Relaxed crystal structures

Mg2(BO3)F (Pna21), relaxed in r2SCAN+U:
{"group": "Pna2_1", "cell": {"a": 9.997, "b": 4.504, "c": 5.948}, "sites": [["Mg", "4a", 0.0013, 0.0002, 0], ["Mg", "4a", 0.2705, 0.9885, 0.2742], ["B", "4a", 0.0701, 0.4502, 0.1965], ["O", "4a", 0.0882, 0.7432, 0.2511], ["O", "4a", 0.9523, 0.2985, 0.253], ["O", "4a", 0.1578, 0.2838, 0.0644], ["F", "4a", 0.1694, 0.2251, 0.522]]}

Ni2(BO3)F (Pna21), relaxed in r2SCAN+U:
{"group": "Pna2_1", "cell": {"a": 9.925, "b": 4.491, "c": 5.949}, "sites": [["Ni", "4a", 0.0018, 0.0029, 0], ["Ni", "4a", 0.2692, 0.993, 0.274], ["B", "4a", 0.0715, 0.4548, 0.1963], ["O", "4a", 0.0901, 0.7482, 0.2515], ["O", "4a", 0.9529, 0.3005, 0.2512], ["O", "4a", 0.1584, 0.2879, 0.0597], ["F", "4a", 0.17, 0.2417, 0.5128]]}

NiMn(BO3)F (Pna21), relaxed in r2SCAN+U:
{"group": "Pna2_1", "cell": {"a": 10.421, "b": 4.531, "c": 6.085}, "sites": [["Ni", "4a", 0.0027, 0.0047, 0], ["Mn", "4a", 0.2715, 0.9954, 0.2749], ["B", "4a", 0.0669, 0.4525, 0.197], ["O", "4a", 0.0836, 0.7437, 0.2502], ["O", "4a", 0.9558, 0.2929, 0.2508], ["O", "4a", 0.1522, 0.2931, 0.0659], ["F", "4a", 0.1631, 0.2287, 0.5192]]}

TlNiPO4 (Pna21), relaxed in r2SCAN+U:
{"group": "Pna2_1", "cell": {"a": 8.98, "b": 9.215, "c": 4.915}, "sites": [["Tl", "4a", -0.0033, 0.1785, 0], ["Ni", "4a", 0.1484, 0.5468, 0.0502], ["P", "4a", 0.2008, 0.3723, 0.4816], ["O", "4a", 0.0449, 0.4121, 0.3555], ["O", "4a", 0.1952, 0.9806, 0.8328], ["O", "4a", 0.2023, 0.3915, 0.79], ["O", "4a", 0.2373, 0.215, 0.4065]]}

CuNi(BO3)F (Pc), relaxed in r2SCAN+U:
{"group": "Pc", "cell": {"a": 6.175, "b": 4.473, "c": 9.766, "beta": 93.39}, "sites": [["Cu", "2a", 0, 0.2206, 0], ["Cu", "2a", 0.4992, 0.2517, 0.5471], ["Ni", "2a", 0.2273, 0.2599, 0.2755], ["Ni", "2a", 0.7237, 0.268, 0.2708], ["B", "2a", 0.433, 0.1948, 0.8458], ["B", "2a", 0.9145, 0.277, 0.7043], ["O", "2a", 0.3122, 0.0266, 0.9338], ["O", "2a", 0.47, 0.0394, 0.7233], ["O", "2a", 0.4844, 0.4918, 0.8648], ["O", "2a", 0.7611, 0.4331, 0.6239], ["O", "2a", 0.9726, 0.0161, 0.1829], ["O", "2a", 0.9847, 0.4364, 0.8236], ["F", "2a", 0.2032, 0.4928, 0.0988], ["F", "2a", 0.758, 0.0031, 0.4315]]}

CuNi(BO3)F (Pna21), relaxed in r2SCAN+U:
{"group": "Pna2_1", "cell": {"a": 10.149, "b": 4.515, "c": 5.814}, "sites": [["Cu", "4a", 0.0051, 0.0038, 0], ["Ni", "4a", 0.2679, 1.0243, 0.2878], ["B", "4a", 0.0764, 0.4648, 0.2094], ["O", "4a", 0.0844, 0.7665, 0.2577], ["O", "4a", 0.961, 0.2994, 0.2589], ["O", "4a", 0.1677, 0.319, 0.0756], ["F", "4a", 0.1763, 0.2851, 0.5226]]}

KNiVO4 (Pna21), relaxed in r2SCAN:
{"group": "Pna2_1", "cell": {"a": 8.822, "b": 9.447, "c": 5.05}, "sites": [["K", "4a", -0.001, 0.1891, 0], ["Ni", "4a", 0.1554, 0.5398, 0.0124], ["V", "4a", 0.2119, 0.3781, 0.4432], ["O", "4a", 0.0361, 0.4248, 0.31], ["O", "4a", 0.1728, 0.9957, 0.7821], ["O", "4a", 0.2179, 0.3879, 0.7797], ["O", "4a", 0.2553, 0.2091, 0.3551]]}

BaNiSiO4 (Pna21), relaxed in r2SCAN+U:
{"group": "Pna2_1", "cell": {"a": 8.57, "b": 9.319, "c": 5.046}, "sites": [["Ba", "4a", -0.0011, 0.2024, 0], ["Ni", "4a", 0.1602, 0.5425, 0.0087], ["Si", "4a", 0.2186, 0.3824, 0.4501], ["O", "4a", 0.0496, 0.4334, 0.3257], ["O", "4a", 0.1626, 0.9923, 0.7961], ["O", "4a", 0.2266, 0.3847, 0.7706], ["O", "4a", 0.2517, 0.2188, 0.3479]]}
